Relaxed surfaces of Gd2Zn (I4/mmm)

Miller indices refer to the conventional cell with roughly a = 3.6 Å, c = 12.3 Å. A slab's termination, or an adsorbate's site, needn't be the most stable one. Unless it was free, the lattice is the bulk crystal's, which may come from another functional.

A (110) slab (8 Gd and 4 Zn atoms, net moment 60.8 μB), relaxed in RPBE:
12
Lattice="5.2082 0 0 -2.6041 6.2252 0 0 0 23.1922" pbc="T T F"
Zn 0 0 7.733
Gd 2.604 1.76 7.781
Gd 0 4.465 7.781
Zn 2.604 0 10.318
Gd 0 1.811 10.298
Gd 2.604 4.414 10.298
Zn 0 0 12.874
Gd 2.604 1.811 12.894
Gd 0 4.414 12.894
Gd 0 1.76 15.412
Gd 2.604 4.465 15.412
Zn 2.604 0 15.46

A (110) slab with Cl added as an adsorbate (1 Cl, 16 Gd and 8 Zn atoms, net moment 120.9 μB), relaxed in RPBE with the first 12 atoms held:
25
Lattice="2.6041 6.2252 0 -7.8122 6.2252 0 0 0 23.1922" pbc="T T F"
Zn 0 0 6.483
Gd -5.208 4.465 6.531
Gd 0 4.465 6.531
Zn -2.604 6.225 6.483
Gd -5.208 7.985 6.531
Gd 0 7.985 6.531
Gd 0 1.811 9.048
Gd -2.604 4.414 9.048
Gd -2.604 8.037 9.048
Gd -5.208 10.639 9.048
Zn -5.208 6.225 9.068
Zn 0 6.225 9.068
Gd -5.221 4.396 11.64
Zn -2.604 6.225 11.618
Gd 0.013 8.054 11.64
Zn 0 0 11.693
Gd 0.009 4.426 11.653
Gd -5.217 8.024 11.653
Gd -2.568 4.477 14.146
Gd -2.64 7.973 14.146
Zn -5.212 6.106 14.154
Zn 0.004 6.344 14.154
Gd 0.102 1.783 14.336
Gd -5.31 10.668 14.336
Cl 1.302 3.113 16.44

A (110) slab with Cl added as an adsorbate (1 Cl, 16 Gd and 8 Zn atoms, net moment 120.9 μB), relaxed in RPBE with the first 12 atoms held:
25
Lattice="2.6041 6.2252 0 -7.8122 6.2252 0 0 0 23.1922" pbc="T T F"
Zn 0 0 6.483
Gd -5.208 4.465 6.531
Gd 0 4.465 6.531
Zn -2.604 6.225 6.483
Gd -5.208 7.985 6.531
Gd 0 7.985 6.531
Gd 0 1.811 9.048
Gd -2.604 4.414 9.048
Gd -2.604 8.037 9.048
Gd -5.208 10.639 9.048
Zn -5.208 6.225 9.068
Zn 0 6.225 9.068
Gd -5.199 4.432 11.574
Zn -2.61 6.184 11.622
Gd -5.208 8.086 11.614
Gd -0.015 4.429 11.696
Gd 0.002 8.04 11.664
Zn -5.203 12.43 11.698
Zn -5.24 6.526 14.11
Gd -0.101 1.806 14.185
Gd -2.511 7.898 14.178
Gd -2.849 4.456 14.297
Zn 0.035 6.043 14.257
Gd -4.946 10.658 14.324
Cl -2.626 9.785 16.159

A (110) slab with OH added as an adsorbate (16 Gd, 1 H, 1 O and 8 Zn atoms, net moment 121.1 μB), relaxed in RPBE with the first 12 atoms held:
26
Lattice="2.6041 6.2252 0 -7.8122 6.2252 0 0 0 23.1922" pbc="T T F"
Zn 0 0 6.483
Gd -5.208 4.465 6.531
Gd 0 4.465 6.531
Zn -2.604 6.225 6.483
Gd -5.208 7.985 6.531
Gd 0 7.985 6.531
Gd 0 1.811 9.048
Gd -2.604 4.414 9.048
Gd -2.604 8.037 9.048
Gd -5.208 10.639 9.048
Zn -5.208 6.225 9.068
Zn 0 6.225 9.068
Gd -5.204 4.393 11.606
Gd -5.208 8.059 11.621
Gd 0.001 4.428 11.666
Zn -2.621 6.26 11.661
Gd -0.005 8.02 11.67
Zn -5.19 12.42 11.653
Gd -0.007 1.741 14.143
Gd -2.577 4.464 14.133
Zn -5.208 6.219 14.07
Zn -0.01 6.24 14.23
Gd -5.137 10.62 14.336
Gd -2.715 8.042 14.375
O -3.896 9.381 15.851
H -3.425 9.896 16.528
